Relaxed structures: Ia-3 Gd2O3(110) on Pnma GdGaO3(100)

1 cell of Gd2O3(110) on 2 of GdGaO3(100), with [1-11] along [01-1]; the film is strained by +0.0% and −1.4% in the plane and +0.7% along its normal. The learned potential PET-MAD placed the film on the substrate, for up to three pairs of terminations. DFT then relaxed up to 6 Å on each side of the interface, with the rest of the substrate held and the rest of the film rigid, and the same atoms of each slab alone.

The interface (28 Ga, 68 Gd and 144 O atoms), relaxed in r2SCAN+rVV10:
240
Lattice="5.2852 7.5784 0 -5.2852 7.5784 0 0 0 51.2" pbc="T T F"
O -1.736 3.644 6.881
O -1.735 7.726 6.884
O 3.55 7.726 6.884
O -1.736 11.223 6.881
O 0.559 1.896 7.494
Gd -2.484 5.686 7.512
Gd 2.801 5.686 7.512
O 0.559 9.474 7.494
Ga -0.117 3.662 7.847
O -0.316 5.684 7.845
Ga -0.116 7.709 7.848
Ga 5.169 7.709 7.848
Ga -0.117 11.24 7.847
O -0.316 13.263 7.845
Gd -2.591 9.476 7.972
Gd 2.694 9.476 7.972
O 1.566 4.185 8.813
O -3.719 7.183 8.813
O 1.566 7.183 8.813
O 1.566 11.763 8.813
O -1.009 3.39 9.513
O -1.006 7.973 9.516
O 4.279 7.973 9.516
O -1.009 10.969 9.513
Gd 0.147 5.684 10.129
Gd 0.147 13.263 10.129
O -3.206 9.474 10.284
O 2.079 9.474 10.284
Ga -2.654 7.6 10.482
Ga 2.631 7.6 10.482
Ga -2.655 11.347 10.483
Ga 2.631 11.347 10.483
O -2.103 5.684 10.611
O 3.182 5.684 10.611
Gd -0.083 1.895 10.896
Gd -0.083 9.473 10.896
O 1.068 4.203 11.618
O -4.216 7.164 11.619
O 1.069 7.164 11.619
O 1.068 11.782 11.618
O -1.595 3.397 12.155
O -1.595 7.971 12.155
O 3.69 7.971 12.155
O -1.595 10.975 12.155
Gd -2.731 5.684 12.912
Gd 2.554 5.684 12.912
O 0.527 1.895 13.094
O 0.527 9.473 13.094
Ga 0 0 13.26
Ga 0 3.789 13.26
Ga 0 7.578 13.26
Ga 0 11.367 13.26
O -0.527 5.684 13.426
O -0.527 13.262 13.426
Gd -2.554 9.473 13.608
Gd 2.731 9.473 13.608
O 1.595 4.181 14.365
O -3.69 7.186 14.365
O 1.595 7.186 14.365
O 1.595 11.76 14.365
O -1.048 3.397 14.919
O -1.047 7.97 14.919
O 4.238 7.97 14.919
O -1.047 10.975 14.919
Gd 0.088 5.684 15.677
Gd 0.088 13.262 15.677
O -3.17 9.473 15.858
O 2.115 9.473 15.858
Ga -2.643 3.789 16.024
Ga 2.643 3.789 16.024
Ga -2.643 7.578 16.024
Ga 2.643 7.578 16.024
O -2.115 5.684 16.19
O 3.17 5.684 16.19
Gd -0.088 1.895 16.372
Gd -0.088 9.473 16.372
O 1.048 4.181 17.13
O -4.238 7.186 17.13
O 1.048 7.186 17.13
O 1.047 11.76 17.13
O -1.595 3.397 17.683
O -1.595 7.971 17.683
O 3.69 7.971 17.683
O -1.595 10.975 17.683
Gd -2.731 5.684 18.441
Gd 2.554 5.684 18.441
O 0.527 1.895 18.623
O 0.527 9.473 18.623
Ga 0 0 18.789
Ga 0 3.789 18.789
Ga 0 7.578 18.789
Ga 0 11.367 18.789
O -0.527 5.684 18.954
O -0.527 13.262 18.954
Gd -2.554 9.473 19.137
Gd 2.731 9.473 19.137
O 1.595 4.181 19.894
O -3.69 7.186 19.894
O 1.595 7.186 19.894
O 1.595 11.76 19.894
O -1.06 3.375 20.432
O -1.066 7.997 20.434
O 4.229 7.939 20.474
O -1.056 11.008 20.489
Gd 0.131 5.675 21.152
Gd 0.023 13.267 21.168
O -3.132 9.48 21.435
O 2.16 9.471 21.438
Ga -2.623 3.799 21.529
Ga -2.617 7.581 21.546
Ga 2.646 7.532 21.628
Ga 2.653 3.819 21.653
O -2.081 5.69 21.722
O 3.132 5.673 21.827
Gd -0.095 1.889 21.915
Gd -0.091 9.475 21.916
O 0.956 4.064 22.528
O 0.933 7.309 22.488
O 1.04 11.754 22.547
O -4.233 7.194 22.56
O -1.594 3.406 23.26
O 3.698 7.89 23.325
O -1.628 7.991 23.311
O -1.632 11.038 23.432
Gd -2.73 5.688 23.957
Ga 0.028 3.938 24.138
Ga 0.039 7.476 24.117
Ga -5.164 7.473 24.175
O 0.388 9.517 24.229
Ga 0.131 11.437 24.169
O 0.306 1.833 24.272
O -0.584 5.704 24.471
O -0.357 13.249 24.531
Gd 2.737 5.651 24.6
Gd 2.669 9.438 24.722
Gd -2.769 9.483 24.865
O 1.548 7.448 25.2
O 1.748 11.551 25.227
O 1.466 3.927 25.305
O -3.591 7.35 25.28
O 2.863 5.718 26.949
O 2.989 9.384 26.952
O -2.887 9.51 27.124
Gd 1.373 7.489 27.441
Gd 1.376 11.081 27.376
Gd -3.776 7.42 27.541
Gd 1.468 4.035 27.598
O 0.538 13.041 27.745
O 0.048 5.789 27.76
O 0.135 9.361 27.773
Gd 4.082 5.861 28.987
O -2.3 7.296 29.144
O 0.109 0.281 29.192
Gd -1.517 9.423 29.223
Gd 3.776 9.427 29.218
O 2.557 11.374 29.19
O 0.115 3.39 29.382
O 2.507 7.48 29.393
O -2.348 11.527 29.366
Gd -1.127 5.37 29.553
O 0.085 9.505 30.857
Gd -3.836 7.282 30.976
O -0.067 13.05 30.964
O 0.459 5.775 31.124
Gd 1.47 3.716 31.19
Gd 1.467 11.317 31.21
O -2.771 9.264 31.274
Gd 1.477 7.775 31.421
O 2.99 9.57 31.392
O -2.468 5.573 31.53
O -0.037 3.511 32.937
Gd -1.172 9.664 32.858
O -4.857 7.616 32.953
O -2.456 11.629 33.023
Gd -0.842 5.633 33.096
Gd -0.838 13.21 33.099
O 2.833 7.21 33.173
O 0.442 11.229 33.248
O -0.025 7.75 33.255
Gd 4.104 9.184 33.341
O -2.448 5.708 34.688
Gd 1.465 3.504 34.765
O -2.312 9.273 34.783
O 2.503 9.575 34.917
Gd -3.818 7.533 35.007
Gd 1.466 7.532 35.005
O 0.43 5.487 35.094
Gd 1.468 11.56 35.246
O -0.04 13.368 35.23
O 0.094 1.776 35.324
Gd -1.17 5.878 36.671
O 2.488 3.836 36.764
O 2.959 7.314 36.757
O 0.101 7.854 36.837
Gd -1.512 9.433 36.913
Gd 3.775 9.432 36.916
O 0.102 11.013 36.989
O -2.317 3.974 37.075
O -2.779 7.446 37.06
Gd -1.181 12.98 37.153
O 0.104 1.925 38.501
O -0.039 5.478 38.597
Gd 1.461 7.297 38.582
O 0.425 13.365 38.727
Gd 1.468 3.744 38.82
Gd 1.466 11.323 38.82
O 2.504 9.279 38.914
O -2.315 9.588 39.044
O 2.828 5.561 39.139
Gd -3.813 7.769 39.057
Gd -1.151 2.092 40.44
O 0.406 7.631 40.522
O -0.053 11.081 40.504
O -2.45 4.076 40.598
Gd -0.841 5.633 40.664
O -2.438 7.213 40.748
Gd -0.831 13.238 40.67
O -0.014 0.186 40.828
O 0.458 3.664 40.857
Gd -1.183 9.164 40.883
O 2.822 5.782 42.25
O 2.904 9.275 42.256
Gd 1.428 11.101 42.307
O -2.79 9.555 42.488
Gd -3.824 7.478 42.642
Gd 1.437 7.548 42.592
O 0.412 13.061 42.611
O -0.044 5.792 42.77
Gd 1.474 3.979 42.889
O 0.068 9.361 42.903
O -0.046 0.288 44.118
Gd 4.008 5.982 44.099
O 2.519 11.414 44.187
O -2.184 7.32 44.293
Gd -1.566 9.436 44.255
Gd 3.752 9.41 44.266
O -0.003 3.502 44.418
Gd -1.281 5.291 44.463
O 2.482 7.55 44.525
O -2.064 11.521 44.476

The strained slab of Ia-3 Gd2O3(110) alone (40 Gd and 60 O atoms), relaxed in r2SCAN+rVV10:
100
Lattice="5.2852 7.5784 0 -5.2852 7.5784 0 0 0 30.72" pbc="T T F"
O 2.795 5.743 6.59
O 2.972 9.314 6.653
O -3.063 9.57 6.834
Gd 1.512 10.982 6.759
O 0.64 13.045 6.902
Gd -3.75 7.521 7.002
Gd 1.522 7.502 6.955
Gd 1.499 4.058 7.145
O 0.008 5.841 7.16
O 0.175 9.421 7.249
Gd -1.108 13.406 8.346
O 0.145 0.229 8.621
O -2.331 7.311 8.591
O 2.504 11.374 8.627
Gd 3.812 9.419 8.727
Gd -1.527 9.452 8.671
O 0.103 3.444 8.871
O 2.541 7.434 8.895
O -2.34 11.567 8.871
Gd -1.137 5.392 8.987
O 0.083 9.501 10.337
Gd -3.826 7.28 10.449
O -0.048 13.05 10.414
O 0.432 5.793 10.579
Gd 1.475 3.746 10.668
O -2.781 9.278 10.733
Gd 1.458 11.312 10.672
Gd 1.473 7.775 10.892
O 2.98 9.577 10.875
O -2.463 5.575 10.98
Gd -1.175 9.669 12.324
O -0.04 3.516 12.403
O -4.86 7.621 12.419
O 2.827 4.056 12.488
Gd -0.845 5.638 12.562
O 2.83 7.214 12.639
Gd -0.841 13.214 12.565
O -0.028 7.755 12.721
O 0.439 11.233 12.713
Gd 4.101 9.189 12.806
Gd 1.462 3.509 14.23
O -2.451 5.713 14.153
O -2.315 9.278 14.249
O 2.5 9.58 14.383
Gd -3.821 7.537 14.472
Gd 1.463 7.536 14.471
O 0.427 5.492 14.559
Gd 1.465 11.565 14.712
O -0.043 13.373 14.696
O 0.091 1.78 14.79
Gd -1.173 5.883 16.137
O 2.485 3.841 16.229
O 2.956 7.319 16.222
O 0.098 7.859 16.303
Gd -1.515 9.437 16.379
Gd 3.772 9.436 16.381
O -2.32 3.979 16.541
O -2.782 7.45 16.525
O 0.1 11.017 16.454
Gd -1.184 12.985 16.619
O 0.101 1.93 17.967
Gd 1.458 7.301 18.048
O -0.042 5.482 18.063
O 0.422 13.369 18.192
Gd 1.464 3.748 18.286
Gd 1.463 11.327 18.286
O 2.501 9.283 18.38
Gd -3.816 7.773 18.522
O -2.318 9.592 18.509
O 2.825 5.565 18.605
Gd -1.154 2.097 19.906
O 0.403 7.635 19.987
O -0.056 11.085 19.97
O -2.453 4.081 20.064
Gd -0.844 5.638 20.13
Gd -0.834 13.243 20.136
O -2.441 7.217 20.214
O -0.017 0.191 20.294
O 0.455 3.668 20.322
Gd -1.186 9.169 20.348
O 2.819 5.786 21.715
O 2.901 9.279 21.722
Gd 1.425 11.106 21.773
O -2.793 9.559 21.953
Gd -3.827 7.483 22.108
Gd 1.434 7.553 22.058
O 0.409 13.066 22.077
O -0.047 5.797 22.236
Gd 1.471 3.984 22.354
O 0.065 9.366 22.369
O -0.05 0.293 23.584
Gd 4.005 5.987 23.564
Gd -1.569 9.441 23.72
Gd 3.749 9.415 23.732
O 2.516 11.419 23.653
O -2.187 7.325 23.759
O -0.006 3.507 23.884
Gd -1.284 5.296 23.928
O -2.068 11.526 23.942
O 2.479 7.554 23.99

The interface (28 Ga, 68 Gd and 144 O atoms), relaxed in r2SCAN+rVV10:
240
Lattice="5.2852 7.5784 0 -5.2852 7.5784 0 0 0 51.2" pbc="T T F"
O -1.736 3.644 6.807
O -1.735 7.726 6.809
O 3.55 7.726 6.809
O -1.736 11.223 6.807
O 0.559 1.896 7.42
Gd -2.484 5.686 7.438
Gd 2.801 5.686 7.438
O 0.559 9.474 7.42
Ga -0.117 3.662 7.772
O -0.316 5.684 7.77
Ga -0.116 7.709 7.774
Ga 5.169 7.709 7.774
Ga -0.117 11.24 7.772
O -0.316 13.263 7.77
Gd -2.591 9.476 7.897
Gd 2.694 9.476 7.897
O 1.566 4.185 8.739
O -3.719 7.183 8.739
O 1.566 7.183 8.739
O 1.566 11.763 8.739
O -1.009 3.39 9.439
O -1.006 7.973 9.442
O 4.279 7.973 9.442
O -1.009 10.969 9.439
Gd 0.147 5.684 10.055
Gd 0.147 13.263 10.055
O -3.206 9.474 10.21
O 2.079 9.474 10.21
Ga -2.654 7.6 10.408
Ga 2.631 7.6 10.408
Ga -2.655 11.347 10.409
Ga 2.631 11.347 10.409
O -2.103 5.684 10.537
O 3.182 5.684 10.537
Gd -0.083 1.895 10.821
Gd -0.083 9.473 10.821
O 1.068 4.203 11.543
O -4.216 7.164 11.544
O 1.069 7.164 11.544
O 1.068 11.782 11.543
O -1.595 3.397 12.081
O -1.595 7.971 12.081
O 3.69 7.971 12.081
O -1.595 10.975 12.081
Gd -2.731 5.684 12.838
Gd 2.554 5.684 12.838
O 0.527 1.895 13.02
O 0.527 9.473 13.02
Ga 0 0 13.186
Ga 0 3.789 13.186
Ga 0 7.578 13.186
Ga 0 11.367 13.186
O -0.527 5.684 13.352
O -0.527 13.262 13.352
Gd -2.554 9.473 13.534
Gd 2.731 9.473 13.534
O 1.595 4.181 14.291
O -3.69 7.186 14.291
O 1.595 7.186 14.291
O 1.595 11.76 14.291
O -1.048 3.397 14.845
O -1.047 7.97 14.845
O 4.238 7.97 14.845
O -1.047 10.975 14.845
Gd 0.088 5.684 15.602
Gd 0.088 13.262 15.602
O -3.17 9.473 15.784
O 2.115 9.473 15.784
Ga -2.643 3.789 15.95
Ga 2.643 3.789 15.95
Ga -2.643 7.578 15.95
Ga 2.643 7.578 15.95
O -2.115 5.684 16.116
O 3.17 5.684 16.116
Gd -0.088 1.895 16.298
Gd -0.088 9.473 16.298
O 1.048 4.181 17.055
O -4.238 7.186 17.055
O 1.048 7.186 17.055
O 1.047 11.76 17.055
O -1.595 3.397 17.609
O -1.595 7.971 17.609
O 3.69 7.971 17.609
O -1.595 10.975 17.609
Gd -2.731 5.684 18.366
Gd 2.554 5.684 18.366
O 0.527 1.895 18.548
O 0.527 9.473 18.548
Ga 0 0 18.714
Ga 0 3.789 18.714
Ga 0 7.578 18.714
Ga 0 11.367 18.714
O -0.527 5.684 18.88
O -0.527 13.262 18.88
Gd -2.554 9.473 19.062
Gd 2.731 9.473 19.062
O 1.595 4.181 19.819
O -3.69 7.186 19.819
O 1.595 7.186 19.819
O 1.595 11.76 19.819
O -1.059 3.407 20.387
O -1.055 7.954 20.39
O 4.229 7.978 20.372
O -1.051 10.969 20.384
Gd 0.055 5.69 21.096
Gd 0.104 13.263 21.092
O 2.134 9.474 21.346
O -3.142 9.475 21.352
Ga -2.638 3.798 21.509
Ga -2.623 7.569 21.532
Ga 2.653 7.576 21.48
Ga -2.63 11.375 21.478
O -2.138 5.68 21.724
O 3.184 5.682 21.657
Gd -0.1 1.896 21.851
Gd -0.108 9.457 21.87
O 1.02 4.154 22.469
O -4.269 7.234 22.488
O 1.035 7.197 22.492
O 1.018 11.722 22.506
O -1.612 3.431 23.235
O -1.602 7.956 23.237
O 3.704 7.957 23.192
O -1.601 11.005 23.238
Gd 2.628 5.702 23.925
Ga 0.06 3.919 24.085
Gd -2.726 5.651 24.082
Ga -5.212 7.496 24.104
Ga 0.1 7.479 24.141
Ga 0.065 11.439 24.122
O 0.33 1.918 24.184
O 0.35 9.433 24.16
O -0.549 5.699 24.407
O -0.499 13.273 24.41
Gd -2.71 9.498 24.733
Gd 2.63 9.477 24.725
O 1.622 4.029 25.118
O 1.718 7.373 25.141
O -3.668 7.417 25.177
O 1.559 11.49 25.227
O 3.13 9.496 26.9
O -2.648 9.573 26.98
Gd 1.638 4.128 27.337
O -2.755 5.498 27.318
Gd 1.763 7.502 27.435
O 3.149 5.602 27.543
O 0.312 5.891 27.532
Gd -3.492 7.487 27.456
O 0.346 9.16 27.611
Gd 1.472 11.124 27.563
O -5.09 7.633 28.908
Gd -1.199 5.423 28.982
O 0.363 3.528 29.052
Gd -1.172 1.862 29.172
Gd -1.113 9.465 29.171
O -0.148 11.517 29.158
O -2.219 7.47 29.32
Gd 4.124 5.915 29.51
O 2.651 7.749 29.526
O 2.715 11.181 29.486
Gd -3.818 7.824 30.93
O -0.174 5.742 31.013
O 0.284 9.22 30.961
O -2.551 9.774 31.072
Gd 1.125 11.327 31.135
Gd 1.113 3.758 31.173
O 2.729 5.343 31.227
O -0.183 1.769 31.271
O 0.347 13.461 31.325
Gd 1.452 7.311 31.387
O -2.561 3.833 32.737
O -2.696 7.397 32.832
Gd -1.189 9.207 32.814
O 3.06 7.7 32.966
Gd -1.19 5.657 33.055
O -0.153 11.19 33.142
Gd -1.189 13.234 33.054
Gd -1.192 2.106 33.295
O 0.317 3.914 33.279
O 0.183 7.479 33.373
Gd 1.447 11.581 34.72
O 2.603 5.438 34.805
O -2.211 9.539 34.812
O 0.175 13.557 34.886
O 0.174 1.559 35.038
Gd -3.496 7.557 34.962
Gd 1.788 7.556 34.964
O -2.229 5.57 35.109
O 2.594 9.677 35.124
Gd 1.457 3.526 35.202
O 0.173 7.628 36.55
O 0.316 11.18 36.646
Gd -1.184 13 36.631
O -0.149 3.911 36.776
Gd -1.189 1.869 36.869
Gd -1.19 9.446 36.869
O 3.058 7.403 36.963
Gd -1.195 5.893 37.106
O -2.693 7.712 37.093
O -2.551 11.263 37.188
Gd 1.449 7.788 38.536
O 0.314 1.636 38.614
O -0.151 13.319 38.63
O 2.733 9.754 38.7
Gd 1.119 3.758 38.773
Gd 1.115 11.334 38.777
O -2.556 5.334 38.851
O 0.302 5.875 38.933
O -0.165 9.353 38.925
Gd -3.827 7.309 39.018
O -2.557 11.408 40.308
O 2.604 7.386 40.396
Gd 4.098 9.189 40.4
Gd -1.201 5.643 40.624
O -2.215 7.698 40.568
Gd -1.187 13.24 40.616
O -0.168 3.599 40.702
Gd -1.206 9.703 40.842
O 0.291 11.496 40.884
O -5.084 7.456 40.963
Gd 1.404 4.004 42.28
O 2.995 9.525 42.331
O -2.696 5.401 42.379
O 0.178 5.95 42.384
Gd 1.744 7.546 42.522
O 3.038 5.593 42.612
Gd -3.469 7.524 42.601
O 0.146 9.161 42.626
O -2.691 9.674 42.672
Gd 1.38 11.134 42.899
O 0.221 3.557 44.041
O -5.152 7.587 44.007
Gd -1.243 5.317 44.07
Gd -1.255 1.893 44.241
Gd -1.246 9.447 44.214
O -0.391 11.502 44.324
Gd 4.085 6.014 44.419
O -1.9 7.404 44.375
O 2.637 7.644 44.546
O -2.518 3.636 44.609

The strained slab of Ia-3 Gd2O3(110) alone (40 Gd and 60 O atoms), relaxed in r2SCAN+rVV10:
100
Lattice="5.2852 7.5784 0 -5.2852 7.5784 0 0 0 30.72" pbc="T T F"
Gd 1.542 4.089 6.623
O -2.901 5.466 6.641
O 3.122 9.453 6.595
O 0.273 5.912 6.693
Gd 1.842 7.567 6.834
O -2.803 9.65 6.847
O 3.057 5.527 6.936
Gd -3.472 7.545 6.868
O 0.328 9.104 7.013
Gd 1.555 11.015 7.035
Gd -1.183 5.44 8.271
O -5.083 7.603 8.276
O 0.363 3.627 8.396
Gd -1.186 9.503 8.526
Gd -1.147 1.862 8.583
O -0.107 11.496 8.552
O -2.248 7.427 8.664
O -2.535 3.639 8.908
O 2.635 7.708 8.884
Gd -1.158 13.445 8.877
Gd -3.813 7.807 10.319
O -0.19 5.755 10.352
O 0.298 9.22 10.368
Gd 1.119 3.771 10.542
O -2.555 9.764 10.463
Gd 1.124 11.321 10.534
O 2.737 5.338 10.609
O -0.14 1.768 10.678
O 0.333 13.461 10.702
Gd 1.44 7.315 10.769
O -2.555 3.835 12.117
O -2.69 7.399 12.212
Gd -1.182 9.209 12.194
O 3.066 7.702 12.346
Gd -1.184 5.659 12.436
Gd -1.183 13.236 12.434
O -0.147 11.192 12.523
Gd -1.185 2.108 12.675
O 0.323 3.916 12.659
O 0.189 7.481 12.753
Gd 1.453 11.583 14.1
O 2.609 5.44 14.186
O -2.205 9.541 14.193
Gd -3.49 7.559 14.342
Gd 1.794 7.558 14.345
O 0.182 13.559 14.266
O 0.181 1.561 14.418
O -2.223 5.572 14.489
O 2.6 9.679 14.505
Gd 1.464 3.529 14.582
O 0.179 7.63 15.93
O 0.322 11.182 16.026
Gd -1.178 13.002 16.011
Gd -1.183 1.871 16.249
O -0.142 3.913 16.156
Gd -1.184 9.448 16.25
O 3.064 7.405 16.343
Gd -1.189 5.895 16.486
O -2.687 7.714 16.473
O -2.545 11.265 16.568
Gd 1.455 7.79 17.916
O 0.32 1.638 17.994
O -0.145 13.321 18.01
O 2.739 9.756 18.08
Gd 1.125 3.76 18.154
O -2.549 5.336 18.231
Gd 1.121 11.336 18.157
O 0.309 5.877 18.313
O -0.159 9.355 18.305
Gd -3.821 7.311 18.398
O -2.55 11.41 19.689
O 2.61 7.388 19.776
Gd 4.105 9.191 19.78
O -2.209 7.7 19.948
Gd -1.195 5.645 20.005
Gd -1.181 13.242 19.997
O -0.162 3.601 20.082
Gd -1.199 9.705 20.222
O -5.078 7.458 20.343
O 0.297 11.498 20.264
Gd 1.41 4.006 21.66
O 3.001 9.527 21.711
O -2.69 5.403 21.759
O 0.184 5.952 21.764
Gd 1.75 7.548 21.902
O 3.044 5.595 21.992
Gd -3.463 7.526 21.981
O 0.152 9.162 22.006
O -2.685 9.676 22.052
Gd 1.386 11.136 22.279
O 0.227 3.559 23.422
O -5.146 7.589 23.387
Gd -1.237 5.319 23.451
Gd -1.249 1.895 23.622
Gd -1.24 9.449 23.595
O -0.385 11.504 23.704
Gd 4.091 6.016 23.799
O -1.894 7.406 23.755
O 2.643 7.646 23.926
O -2.512 3.638 23.989
